Relaxed structures from a DFT study of interstitial Ni at the C core of the basal 90° Shockley partial in SiC (P63mc)

They can include metastable forms and reference structures, such as a clean host or a free molecule. Learned potentials proposed many of the starting structures, and made any amorphous part.

The defect in the dipole's cell (C448NiSi448, charge +2), relaxed in r2SCAN:
897
Lattice="19.5527 -20.1928 -1.5565 17.7566 20.1928 1.5522 0 0 12.3107" pbc="T T T"
Si 8.879 -2.557 -0.052
C 17.579 -17.962 -0.015
Si 19.366 -17.338 -0.011
C 19.455 -15.446 -0.011
Si 15.938 -14.792 -0.01
Si 21.24 -14.819 -0.012
C 15.97 -12.901 -0.01
C 21.283 -12.919 -0.013
Si 14.205 -12.272 -0.009
Si 19.51 -12.284 -0.011
Si 24.852 -12.306 -0.019
C 14.203 -10.396 -0.01
C 19.52 -10.393 -0.01
C 24.866 -10.398 -0.013
Si 12.429 -9.788 -0.01
Si 17.742 -9.762 -0.009
Si 23.083 -9.753 -0.011
Si 28.433 -9.757 -0.014
C 12.409 -7.908 -0.014
C 17.72 -7.869 -0.008
C 23.076 -7.844 -0.008
C 28.441 -7.831 -0.008
Si 8.881 -7.362 -0.026
Si 14.171 -7.279 -0.009
Si 19.491 -7.239 -0.008
Si 24.858 -7.196 -0.007
Si 30.233 -7.203 -0.016
C 8.882 -5.498 -0.044
C 14.124 -5.393 -0.007
C 19.436 -5.348 -0.006
C 24.829 -5.285 -0.002
C 30.259 -5.287 -0.02
Si 10.638 -4.881 -0.008
Si 5.403 -4.823 -0.012
Si 15.876 -4.745 -0.005
Si 21.203 -4.704 -0.008
Si 32.078 -4.687 -0.01
Si 26.618 -4.616 0.032
C 10.62 -3.002 0.001
C 5.497 -2.922 -0.009
C 15.768 -2.851 0
C 21.086 -2.809 -0.01
C 32.162 -2.782 -0.016
Si 3.783 -2.249 0.012
Si 13.991 -2.247 0.009
Si 19.27 -2.196 -0.005
Si 24.643 -2.115 0.013
Si 30.373 -2.105 -0.028
C 13.778 -0.359 0.02
C 19.059 -0.31 -0.003
C 36.01 -0.302 -0.006
C 26.564 -2.683 0.092
C 4.051 -0.35 0.06
Si 12.004 0.247 0.09
Si 5.872 0.273 0.062
Si 27.171 0.539 0.371
Si 25.081 0.536 1.405
C 20.23 -17.978 1.53
Si 22.032 -17.357 1.533
C 22.119 -15.464 1.527
C 16.806 -15.429 1.527
Si 18.582 -14.804 1.527
Si 23.915 -14.844 1.521
C 13.326 -12.879 1.53
C 18.623 -12.909 1.527
C 23.954 -12.937 1.521
Si 16.856 -12.278 1.528
Si 22.176 -12.291 1.526
C 11.549 -10.407 1.53
C 16.859 -10.393 1.529
C 22.19 -10.392 1.528
C 27.539 -10.407 1.524
Si 9.773 -9.812 1.529
Si 15.084 -9.773 1.529
Si 20.408 -9.759 1.529
Si 25.759 -9.751 1.526
C 9.763 -7.942 1.52
C 15.061 -7.887 1.528
C 20.391 -7.86 1.531
C 25.761 -7.831 1.531
Si 11.527 -7.325 1.53
Si 16.825 -7.254 1.531
Si 22.167 -7.223 1.531
Si 27.548 -7.185 1.536
C 6.241 -5.476 1.528
C 11.503 -5.451 1.533
C 16.77 -5.367 1.533
C 22.118 -5.329 1.532
C 27.556 -5.267 1.548
Si 8.012 -4.945 1.507
Si 13.243 -4.785 1.536
Si 18.528 -4.724 1.532
Si 23.892 -4.674 1.534
Si 29.383 -4.653 1.534
C 8.042 -3.109 1.474
C 2.887 -2.871 1.542
C 13.159 -2.888 1.544
C 18.411 -2.83 1.533
C 23.776 -2.78 1.536
C 29.454 -2.757 1.534
Si 16.614 -2.214 1.541
Si 21.941 -2.173 1.533
Si 33.113 -2.171 1.527
C 1.346 -0.316 1.547
C 21.695 -0.291 1.531
C 33.359 -0.278 1.5
Si 9.438 0.249 1.541
Si 19.9 0.33 1.54
Si 35.157 0.339 1.523
Si 29.925 0.397 1.525
C 8.971 2.113 1.472
C 3.353 2.195 1.546
C 14.387 2.182 1.549
C 19.728 2.222 1.542
Si 5.171 2.806 1.546
Si 10.772 2.779 1.526
Si 16.165 2.828 1.545
Si 21.474 2.866 1.54
Si 31.857 2.897 1.545
C 5.25 4.698 1.534
C 10.693 4.665 1.532
C 16.071 4.715 1.543
C 21.398 4.75 1.546
C 31.921 4.783 1.544
Si 7.056 5.312 1.514
Si 12.479 5.326 1.541
Si 17.844 5.358 1.543
C 7.079 7.229 1.528
C 12.446 7.23 1.541
C 17.799 7.252 1.545
C 23.119 7.283 1.55
C 28.426 7.325 1.546
Si 10.657 7.86 1.539
Si 16.016 7.874 1.544
Si 21.342 7.885 1.546
C 10.658 9.773 1.543
C 16.006 9.767 1.545
C 21.327 9.764 1.545
C 26.643 9.779 1.543
Si 14.229 10.406 1.545
Si 19.556 10.395 1.545
Si 24.866 10.378 1.544
C 14.25 12.311 1.548
C 19.569 12.288 1.546
C 24.864 12.251 1.541
Si 16.037 12.931 1.548
Si 21.342 12.893 1.546
C 21.387 14.781 1.547
Si 6.367 -2.384 1.553
Si 11.394 -2.312 1.553
Si 27.661 -2.091 1.608
C 11.166 -0.42 1.596
C 16.393 -0.328 1.554
Si 3.144 0.306 1.566
Si 14.583 0.293 1.58
C 30.084 2.291 1.559
C 24.913 2.388 1.553
Si 26.664 2.992 1.603
C 26.666 4.849 1.576
Si 23.149 5.403 1.553
Si 28.427 5.459 1.55
Si 26.651 7.914 1.552
C 16.093 14.825 1.55
Si 17.886 15.449 1.551
C 18.002 17.347 1.556
Si 16.251 17.996 1.553
C 6.816 -0.546 1.746
C 28.156 -0.238 1.739
C 8.305 -0.577 2.665
Si 8.809 -2.402 2.985
Si 24.684 -2.118 3.045
C 24.412 -0.236 3.001
C 30.819 -0.247 3.015
Si 22.559 0.361 3.049
Si 7.927 2.746 3.01
C 7.953 4.652 3.038
C 17.574 -17.962 3.065
Si 19.362 -17.338 3.067
C 19.452 -15.446 3.066
Si 15.949 -14.779 3.068
Si 21.238 -14.818 3.065
C 15.977 -12.893 3.068
C 21.282 -12.918 3.065
Si 14.209 -12.275 3.07
Si 19.509 -12.284 3.067
Si 24.852 -12.305 3.059
C 14.206 -10.399 3.069
C 19.519 -10.393 3.068
C 24.866 -10.397 3.065
Si 12.432 -9.794 3.068
Si 17.741 -9.764 3.069
Si 23.083 -9.752 3.067
Si 28.432 -9.756 3.066
C 12.416 -7.921 3.064
C 17.718 -7.87 3.07
C 23.076 -7.843 3.069
C 28.441 -7.83 3.075
Si 8.883 -7.365 3.064
Si 14.174 -7.283 3.067
Si 19.489 -7.24 3.07
Si 24.858 -7.197 3.069
Si 30.233 -7.203 3.077
C 8.881 -5.505 3.053
C 14.131 -5.402 3.068
C 19.433 -5.35 3.071
C 24.831 -5.288 3.07
C 30.261 -5.287 3.085
Si 5.397 -4.831 3.076
Si 10.617 -4.848 3.066
Si 15.876 -4.745 3.073
Si 21.2 -4.706 3.071
Si 32.085 -4.695 3.075
Si 26.621 -4.619 3.077
C 5.484 -2.943 3.086
C 10.574 -2.95 3.074
C 15.77 -2.85 3.077
C 21.08 -2.814 3.071
C 32.181 -2.8 3.079
C 26.572 -2.687 3.079
Si 3.773 -2.25 3.083
Si 13.986 -2.248 3.09
Si 19.267 -2.198 3.074
Si 30.411 -2.109 3.071
C 13.711 -0.363 3.137
C 3.984 -0.35 3.096
C 19.049 -0.313 3.071
C 35.999 -0.3 3.072
Si 0.496 0.324 3.089
Si 5.773 0.25 3.132
Si 17.255 0.315 3.083
Si 32.561 0.363 3.052
C 6.069 2.134 3.063
C 11.67 2.121 3.09
C 17.075 2.207 3.08
C 22.357 2.248 3.081
C 32.711 2.258 3.077
C 27.528 2.379 3.15
Si 13.468 2.793 3.091
Si 18.833 2.846 3.078
Si 24.074 2.93 3.102
Si 34.483 2.874 3.076
Si 29.277 3.001 3.094
C 13.381 4.685 3.081
C 18.744 4.732 3.081
C 24.032 4.802 3.102
C 29.301 4.854 3.084
Si 9.761 5.29 3.07
Si 15.165 5.341 3.083
Si 20.504 5.374 3.084
Si 25.784 5.444 3.109
Si 31.07 5.439 3.083
C 9.759 7.21 3.076
C 15.123 7.242 3.083
C 20.464 7.263 3.085
C 25.77 7.312 3.094
Si 7.978 7.869 3.071
Si 13.336 7.866 3.083
Si 18.685 7.879 3.083
Si 23.994 7.9 3.089
Si 29.311 7.919 3.085
C 13.332 9.769 3.084
C 18.671 9.766 3.084
C 23.982 9.769 3.083
Si 11.553 10.423 3.082
Si 16.898 10.401 3.084
Si 22.207 10.383 3.084
C 11.567 12.345 3.086
C 16.917 12.299 3.086
C 22.209 12.264 3.084
Si 23.979 12.847 3.082
Si 18.695 12.917 3.086
Si 13.364 12.954 3.085
C 18.75 14.808 3.088
C 13.41 14.853 3.086
Si 20.531 15.423 3.088
Si 15.217 15.469 3.088
C 15.326 17.367 3.088
Si 18.904 17.979 3.094
Si 11.857 0.226 3.201
Si 27.876 0.566 3.444
Si 8.301 0.215 4.389
C 8.043 -3.028 4.543
Si 29.97 0.542 4.474
C 8.784 2.079 4.524
C 20.229 -17.977 4.605
Si 22.03 -17.355 4.607
C 22.118 -15.463 4.603
C 16.804 -15.432 4.606
Si 18.582 -14.806 4.607
Si 23.914 -14.843 4.596
C 13.324 -12.886 4.609
C 18.623 -12.91 4.606
C 23.953 -12.936 4.598
Si 16.856 -12.278 4.608
Si 22.176 -12.291 4.603
C 11.552 -10.409 4.608
C 16.859 -10.394 4.609
C 22.19 -10.392 4.605
C 27.538 -10.407 4.602
Si 9.775 -9.818 4.607
Si 15.084 -9.773 4.608
Si 20.408 -9.758 4.607
Si 25.759 -9.749 4.604
C 9.768 -7.954 4.598
C 15.061 -7.886 4.608
C 20.392 -7.858 4.608
C 25.76 -7.829 4.609
Si 11.529 -7.33 4.598
Si 16.825 -7.255 4.609
Si 22.17 -7.22 4.608
Si 27.543 -7.175 4.614
C 6.249 -5.473 4.605
C 11.508 -5.461 4.593
C 16.77 -5.368 4.611
C 22.125 -5.324 4.609
C 27.534 -5.243 4.627
Si 8.011 -4.891 4.583
Si 13.251 -4.8 4.609
Si 18.528 -4.725 4.611
Si 23.904 -4.667 4.608
Si 29.338 -4.602 4.61
C 2.88 -2.867 4.619
C 13.183 -2.916 4.617
C 18.412 -2.832 4.613
C 23.81 -2.765 4.599
C 29.336 -2.629 4.606
Si 11.421 -2.372 4.637
Si 6.359 -2.311 4.623
Si 16.618 -2.215 4.617
Si 21.953 -2.171 4.603
Si 33.124 -2.172 4.609
C 1.355 -0.316 4.632
C 16.413 -0.329 4.621
C 21.697 -0.292 4.579
C 33.36 -0.28 4.607
Si 14.613 0.292 4.638
Si 19.9 0.33 4.599
Si 35.155 0.34 4.616
Si 25.121 0.388 4.601
C 3.364 2.189 4.629
C 14.406 2.183 4.621
C 19.724 2.221 4.615
C 24.96 2.286 4.634
C 30.142 2.393 4.623
Si 10.687 2.693 4.604
Si 5.189 2.79 4.626
Si 16.173 2.83 4.619
Si 21.468 2.866 4.617
Si 31.891 2.939 4.618
C 10.655 4.621 4.612
C 5.254 4.69 4.614
C 16.076 4.717 4.62
C 21.395 4.752 4.622
C 31.941 4.812 4.62
Si 7.057 5.309 4.595
Si 12.458 5.303 4.617
Si 17.847 5.36 4.621
Si 23.143 5.416 4.629
Si 28.427 5.448 4.633
C 7.079 7.228 4.607
C 12.437 7.218 4.619
C 17.801 7.253 4.622
C 23.115 7.291 4.627
C 28.427 7.318 4.626
Si 10.655 7.862 4.616
Si 16.017 7.874 4.621
Si 21.34 7.888 4.624
Si 26.652 7.911 4.63
C 10.657 9.775 4.62
C 16.007 9.768 4.622
C 21.325 9.765 4.624
C 26.644 9.774 4.622
Si 14.23 10.408 4.622
Si 19.555 10.395 4.624
Si 24.866 10.375 4.623
C 24.864 12.247 4.619
C 14.249 12.314 4.624
C 19.567 12.286 4.625
Si 16.037 12.932 4.625
Si 21.339 12.891 4.625
C 16.092 14.826 4.626
C 21.381 14.776 4.626
Si 17.885 15.451 4.627
C 18 17.35 4.631
Si 16.247 17.996 4.629
Si 27.38 -2.063 4.675
C 6.555 -0.407 4.694
Si 3.166 0.3 4.655
Si 26.67 2.974 4.677
C 26.664 4.835 4.651
C 11.029 -0.538 4.826
C 26.895 -0.231 4.8
C 9.497 -0.559 5.525
Si 8.971 -2.396 5.996
C 17.579 -17.963 6.141
Si 19.366 -17.339 6.145
C 19.455 -15.447 6.145
Si 15.938 -14.792 6.145
Si 21.24 -14.819 6.143
C 15.971 -12.901 6.146
C 21.283 -12.919 6.143
Si 14.206 -12.273 6.146
Si 19.51 -12.284 6.144
Si 24.85 -12.304 6.137
C 14.205 -10.397 6.147
C 19.52 -10.393 6.145
C 24.865 -10.397 6.142
Si 12.43 -9.792 6.147
Si 17.742 -9.763 6.146
Si 23.082 -9.752 6.144
Si 28.433 -9.756 6.141
C 12.412 -7.914 6.145
C 17.719 -7.869 6.148
C 23.075 -7.843 6.147
C 28.441 -7.83 6.148
Si 8.882 -7.366 6.131
Si 14.172 -7.283 6.148
Si 19.49 -7.239 6.148
Si 24.857 -7.195 6.148
Si 30.233 -7.202 6.14
C 8.889 -5.513 6.11
C 19.436 -5.349 6.149
C 30.259 -5.287 6.136
Si 10.643 -4.895 6.145
Si 5.392 -4.828 6.137
Si 21.203 -4.705 6.147
Si 32.079 -4.687 6.145
C 5.466 -2.942 6.134
C 21.087 -2.81 6.145
C 32.162 -2.782 6.14
Si 19.272 -2.196 6.149
Si 30.373 -2.105 6.127
C 19.065 -0.311 6.15
C 24.235 -0.26 6.104
C 36.009 -0.302 6.148
C 30.642 -0.214 6.08
Si 22.493 0.352 6.129
Si 32.494 0.373 6.125
C 11.696 2.122 6.138
Si 7.942 2.739 6.096
Si 13.479 2.803 6.149
C 7.955 4.652 6.131
Si 9.761 5.293 6.145
Si 7.978 7.871 6.149
C 14.13 -5.402 6.152
C 24.829 -5.285 6.153
Si 15.878 -4.747 6.151
Si 26.618 -4.616 6.187
C 10.65 -3.059 6.155
C 15.776 -2.854 6.157
C 26.564 -2.683 6.248
Si 13.998 -2.253 6.158
Si 3.767 -2.244 6.163
Si 24.643 -2.115 6.168
C 13.795 -0.363 6.177
C 4.021 -0.347 6.217
Si 12.007 0.232 6.209
Si 0.492 0.324 6.163
Si 17.26 0.315 6.16
C 6.088 2.141 6.179
C 17.076 2.206 6.159
C 22.348 2.247 6.152
C 32.699 2.259 6.156
C 27.516 2.356 6.228
Si 18.834 2.844 6.158
Si 24.068 2.934 6.156
Si 29.269 2.948 6.177
Si 34.479 2.87 6.158
C 13.386 4.692 6.155
C 18.745 4.731 6.16
C 24.029 4.804 6.161
C 29.294 4.822 6.171
Si 15.168 5.345 6.156
Si 20.505 5.373 6.162
Si 25.784 5.442 6.183
Si 31.064 5.427 6.161
C 9.759 7.214 6.153
C 15.126 7.243 6.159
C 20.464 7.262 6.163
C 25.77 7.31 6.171
Si 13.338 7.866 6.156
Si 18.685 7.879 6.162
Si 23.994 7.899 6.167
Si 29.312 7.919 6.163
C 13.334 9.768 6.159
C 18.671 9.766 6.162
C 23.982 9.767 6.162
Si 11.556 10.419 6.16
Si 16.897 10.401 6.162
Si 22.208 10.384 6.162
C 11.573 12.334 6.164
C 16.915 12.299 6.164
C 22.212 12.266 6.162
Si 18.694 12.917 6.164
Si 23.985 12.852 6.159
Si 13.367 12.951 6.165
C 13.415 14.85 6.168
C 18.747 14.809 6.166
Si 20.527 15.425 6.166
Si 15.22 15.468 6.167
C 15.333 17.366 6.169
Si 18.901 17.98 6.172
Si 5.866 0.246 6.257
Si 27.171 0.539 6.527
Si 9.426 0.222 7.299
C 8.052 -3.037 7.532
Si 8.019 -4.89 7.622
Si 25.08 0.535 7.56
C 8.982 2.109 7.563
C 20.23 -17.978 7.688
Si 22.032 -17.356 7.688
C 22.119 -15.464 7.684
C 16.806 -15.429 7.683
Si 18.582 -14.804 7.682
Si 23.915 -14.844 7.676
C 13.327 -12.879 7.686
C 18.623 -12.909 7.683
C 23.954 -12.937 7.678
Si 16.856 -12.278 7.683
Si 22.176 -12.291 7.681
C 11.55 -10.407 7.687
C 16.859 -10.394 7.684
C 22.191 -10.393 7.683
C 27.54 -10.408 7.68
Si 9.773 -9.812 7.685
Si 15.084 -9.774 7.686
Si 20.408 -9.759 7.685
Si 25.76 -9.751 7.682
C 9.765 -7.944 7.676
C 15.062 -7.887 7.687
C 20.39 -7.86 7.686
C 25.762 -7.831 7.686
Si 11.529 -7.328 7.688
Si 16.826 -7.255 7.687
Si 22.167 -7.223 7.686
Si 27.548 -7.185 7.691
C 6.249 -5.462 7.675
C 11.507 -5.46 7.693
C 16.772 -5.367 7.69
C 22.118 -5.329 7.688
C 27.556 -5.267 7.703
Si 13.244 -4.786 7.688
Si 18.53 -4.725 7.688
Si 23.893 -4.674 7.69
Si 29.383 -4.653 7.689
C 2.878 -2.874 7.697
C 13.168 -2.891 7.698
C 18.415 -2.831 7.69
C 23.776 -2.78 7.692
C 29.454 -2.757 7.689
Si 6.341 -2.38 7.663
Si 11.403 -2.311 7.676
Si 16.62 -2.214 7.695
Si 21.941 -2.174 7.689
Si 33.114 -2.171 7.683
C 11.16 -0.419 7.733
C 1.334 -0.317 7.706
C 16.412 -0.328 7.704
C 21.695 -0.292 7.686
C 33.36 -0.279 7.656
Si 3.128 0.304 7.715
Si 14.612 0.295 7.716
Si 19.901 0.33 7.695
Si 35.157 0.339 7.678
Si 29.926 0.396 7.68
C 3.35 2.194 7.705
C 14.396 2.184 7.698
C 19.728 2.222 7.697
C 30.084 2.291 7.715
C 24.912 2.387 7.708
Si 5.171 2.804 7.689
Si 10.768 2.776 7.661
Si 16.169 2.83 7.697
Si 21.474 2.866 7.696
Si 31.857 2.896 7.7
C 5.248 4.699 7.691
C 10.695 4.668 7.685
C 16.074 4.717 7.697
C 21.398 4.75 7.702
C 26.666 4.848 7.731
C 31.922 4.783 7.7
Si 7.051 5.32 7.663
Si 12.479 5.328 7.693
Si 17.846 5.36 7.698
Si 23.149 5.403 7.709
Si 28.427 5.459 7.706
C 7.078 7.233 7.686
C 12.446 7.232 7.696
C 17.8 7.253 7.7
C 23.119 7.282 7.706
C 28.427 7.325 7.701
Si 10.658 7.862 7.693
Si 16.017 7.875 7.699
Si 21.342 7.885 7.702
Si 26.651 7.912 7.708
C 10.658 9.775 7.698
C 16.006 9.767 7.7
C 21.327 9.764 7.701
C 26.643 9.775 7.701
Si 14.229 10.406 7.7
Si 19.555 10.394 7.701
Si 24.866 10.376 7.7
C 24.864 12.246 7.696
C 14.249 12.311 7.703
C 19.567 12.285 7.702
Si 16.037 12.931 7.703
Si 21.339 12.891 7.7
C 16.092 14.825 7.706
C 21.378 14.775 7.701
Si 17.884 15.449 7.706
C 18 17.347 7.71
Si 16.249 17.996 7.707
Si 27.661 -2.091 7.764
C 6.679 -0.534 7.84
Si 26.664 2.992 7.759
C 28.156 -0.238 7.894
C 8.174 -0.518 8.439
Si 8.79 -2.349 9.055
Si 7.942 2.753 9.101
C 17.574 -17.962 9.221
Si 19.362 -17.337 9.224
C 19.452 -15.445 9.222
Si 15.948 -14.778 9.223
Si 21.237 -14.818 9.22
C 15.977 -12.893 9.224
C 21.282 -12.918 9.22
Si 14.208 -12.274 9.226
Si 19.509 -12.284 9.222
Si 24.854 -12.308 9.215
C 14.206 -10.398 9.226
C 19.52 -10.393 9.224
C 24.867 -10.399 9.22
Si 12.432 -9.793 9.225
Si 17.741 -9.764 9.224
Si 23.084 -9.754 9.222
Si 28.433 -9.756 9.222
C 12.416 -7.917 9.224
C 17.719 -7.87 9.226
C 23.076 -7.844 9.224
C 28.441 -7.83 9.231
Si 8.88 -7.349 9.207
Si 14.174 -7.28 9.225
Si 19.49 -7.24 9.226
Si 24.858 -7.197 9.225
Si 30.233 -7.203 9.232
C 8.875 -5.479 9.184
C 14.13 -5.395 9.226
C 19.434 -5.35 9.228
C 24.831 -5.288 9.226
C 30.261 -5.287 9.241
Si 5.397 -4.83 9.221
Si 10.612 -4.832 9.204
Si 15.878 -4.744 9.228
Si 21.201 -4.706 9.227
Si 32.085 -4.695 9.231
Si 26.621 -4.619 9.232
C 5.485 -2.948 9.224
C 10.559 -2.919 9.206
C 15.772 -2.849 9.234
C 21.081 -2.814 9.227
C 32.181 -2.8 9.235
C 26.572 -2.687 9.235
Si 3.768 -2.257 9.233
Si 13.993 -2.241 9.231
Si 19.268 -2.197 9.23
Si 24.684 -2.118 9.201
Si 30.411 -2.109 9.226
C 19.051 -0.313 9.228
C 35.997 -0.3 9.231
C 24.412 -0.236 9.157
C 30.819 -0.247 9.171
Si 0.492 0.324 9.247
Si 17.259 0.315 9.238
Si 22.558 0.361 9.205
Si 32.562 0.363 9.208
C 6.077 2.125 9.213
C 11.687 2.129 9.228
C 17.075 2.207 9.236
C 22.356 2.248 9.237
C 32.711 2.258 9.232
Si 13.481 2.801 9.237
Si 18.833 2.847 9.234
Si 34.483 2.874 9.232
Si 29.277 3.001 9.25
C 7.961 4.651 9.186
C 13.386 4.69 9.234
C 18.744 4.733 9.237
C 29.301 4.854 9.24
Si 9.77 5.293 9.218
Si 15.169 5.345 9.237
Si 20.505 5.375 9.239
Si 31.07 5.438 9.239
C 9.761 7.212 9.231
C 15.125 7.244 9.238
C 20.464 7.263 9.24
Si 7.979 7.869 9.228
Si 13.338 7.868 9.237
Si 18.685 7.88 9.239
Si 23.994 7.901 9.245
Si 29.311 7.919 9.241
C 13.332 9.77 9.239
C 18.671 9.766 9.24
C 23.982 9.769 9.24
Si 11.554 10.424 9.238
Si 16.897 10.401 9.239
Si 22.208 10.386 9.239
C 11.567 12.345 9.242
C 16.916 12.298 9.241
C 22.213 12.268 9.239
Si 18.694 12.916 9.241
Si 23.984 12.858 9.233
Si 13.364 12.954 9.241
C 18.747 14.807 9.244
C 13.41 14.853 9.242
Si 20.527 15.421 9.242
Si 15.218 15.469 9.244
C 15.326 17.367 9.245
C 3.958 -0.355 9.261
C 13.751 -0.355 9.265
Si 5.729 0.236 9.252
Si 11.935 0.243 9.25
C 27.528 2.379 9.305
Si 24.074 2.93 9.258
C 24.032 4.802 9.258
Si 25.784 5.444 9.265
C 25.77 7.312 9.25
Si 18.899 17.978 9.25
Si 27.876 0.566 9.599
Si 8.299 0.299 10.093
Si 29.969 0.542 10.629
C 9.764 -7.94 10.747
C 11.498 -5.437 10.747
Si 8.015 -4.889 10.717
C 8.055 -2.996 10.669
C 21.696 -0.292 10.736
C 8.818 2.098 10.661
Si 10.722 2.71 10.743
C 20.231 -17.976 10.76
Si 22.031 -17.353 10.763
C 22.119 -15.463 10.757
C 16.804 -15.431 10.762
Si 18.581 -14.805 10.762
Si 23.915 -14.844 10.752
C 13.323 -12.885 10.764
C 18.622 -12.91 10.762
C 23.954 -12.938 10.753
Si 16.855 -12.278 10.763
Si 22.176 -12.291 10.758
C 11.549 -10.405 10.763
C 16.859 -10.393 10.764
C 22.191 -10.393 10.761
C 27.539 -10.41 10.757
Si 9.773 -9.81 10.759
Si 15.084 -9.771 10.764
Si 20.409 -9.758 10.762
Si 25.76 -9.751 10.76
C 15.061 -7.884 10.764
C 20.393 -7.858 10.764
C 25.76 -7.829 10.764
Si 11.525 -7.319 10.752
Si 16.825 -7.254 10.765
Si 22.17 -7.221 10.764
Si 27.543 -7.176 10.77
C 6.253 -5.46 10.758
C 16.77 -5.366 10.767
C 22.125 -5.324 10.765
C 27.534 -5.243 10.782
Si 13.246 -4.792 10.762
Si 18.528 -4.724 10.767
Si 23.904 -4.667 10.763
Si 29.338 -4.602 10.766
C 2.889 -2.867 10.779
C 13.166 -2.89 10.769
C 18.411 -2.831 10.769
C 23.81 -2.765 10.755
C 29.336 -2.629 10.761
Si 11.4 -2.385 10.768
Si 6.354 -2.321 10.752
Si 16.617 -2.213 10.773
Si 21.953 -2.171 10.759
Si 33.124 -2.172 10.765
Si 27.38 -2.063 10.83
C 6.612 -0.413 10.795
C 1.355 -0.317 10.795
C 16.411 -0.327 10.779
C 33.359 -0.28 10.763
Si 3.16 0.303 10.81
Si 14.615 0.297 10.788
Si 19.899 0.33 10.757
Si 35.154 0.34 10.773
Si 25.121 0.388 10.756
C 3.368 2.189 10.785
C 14.405 2.186 10.776
C 19.723 2.222 10.772
C 24.96 2.286 10.789
C 30.142 2.393 10.778
Si 5.194 2.792 10.772
Si 16.175 2.832 10.775
Si 21.467 2.866 10.773
Si 31.891 2.939 10.774
Si 26.67 2.974 10.833
C 10.666 4.625 10.763
C 5.258 4.687 10.768
C 16.077 4.718 10.775
C 21.395 4.752 10.778
C 26.664 4.835 10.807
C 31.941 4.812 10.776
Si 7.063 5.298 10.751
Si 12.466 5.309 10.771
Si 17.847 5.36 10.776
Si 23.143 5.416 10.785
Si 28.427 5.448 10.789
C 7.082 7.219 10.764
C 12.439 7.22 10.774
C 17.801 7.254 10.778
C 23.115 7.291 10.783
C 28.426 7.319 10.782
Si 10.656 7.862 10.771
Si 16.017 7.875 10.777
Si 21.34 7.889 10.78
Si 26.652 7.913 10.786
C 10.658 9.774 10.776
C 16.007 9.768 10.778
C 21.326 9.767 10.779
C 26.643 9.776 10.777
Si 14.23 10.409 10.777
Si 19.555 10.395 10.779
Si 24.867 10.38 10.777
C 14.249 12.314 10.78
C 19.567 12.286 10.78
C 24.865 12.255 10.773
Si 16.037 12.932 10.78
Si 21.34 12.892 10.778
C 16.092 14.826 10.782
C 21.382 14.776 10.78
Si 17.885 15.45 10.784
C 18 17.35 10.79
Si 16.246 17.996 10.786
C 11.1 -0.457 10.872
C 9.707 -0.356 11.019
C 26.895 -0.231 10.955
Ni 8.265 -0.436 12.235
C 30.641 -0.214 12.235
C 24.235 -0.26 12.26
Si 0.492 0.326 12.322
Si 17.252 0.315 12.32
Si 22.493 0.352 12.285
Si 32.494 0.374 12.28
C 6.096 2.142 12.332
C 11.693 2.122 12.296
C 17.073 2.207 12.317
C 22.348 2.247 12.308
C 32.698 2.259 12.311
Si 7.952 2.713 12.268
Si 13.484 2.805 12.307
Si 18.833 2.844 12.314
Si 24.068 2.934 12.311
Si 29.269 2.949 12.332
Si 34.478 2.871 12.313
C 7.966 4.631 12.288
C 13.386 4.691 12.311
C 18.744 4.731 12.316
C 24.029 4.804 12.316
C 29.294 4.823 12.326
Si 9.766 5.288 12.301
Si 15.169 5.345 12.312
Si 20.505 5.373 12.317
Si 25.784 5.442 12.339
Si 31.063 5.428 12.317
C 9.761 7.209 12.308
C 15.125 7.243 12.314
C 20.463 7.262 12.318
C 25.77 7.311 12.326
Si 7.979 7.868 12.304
Si 13.338 7.866 12.312
Si 18.685 7.879 12.317
Si 23.994 7.901 12.322
Si 29.311 7.921 12.318
C 13.334 9.768 12.315
C 18.671 9.766 12.318
C 23.982 9.77 12.317
Si 11.556 10.419 12.315
Si 16.897 10.401 12.317
Si 22.209 10.386 12.317
C 11.573 12.333 12.319
C 16.916 12.299 12.319
C 22.215 12.27 12.317
Si 18.695 12.917 12.319
Si 23.987 12.857 12.313
Si 13.367 12.951 12.321
C 13.415 14.85 12.324
C 18.75 14.809 12.322
Si 20.531 15.424 12.321
Si 15.22 15.468 12.323
C 15.333 17.366 12.326
Si 18.905 17.978 12.331
C 27.516 2.356 12.384
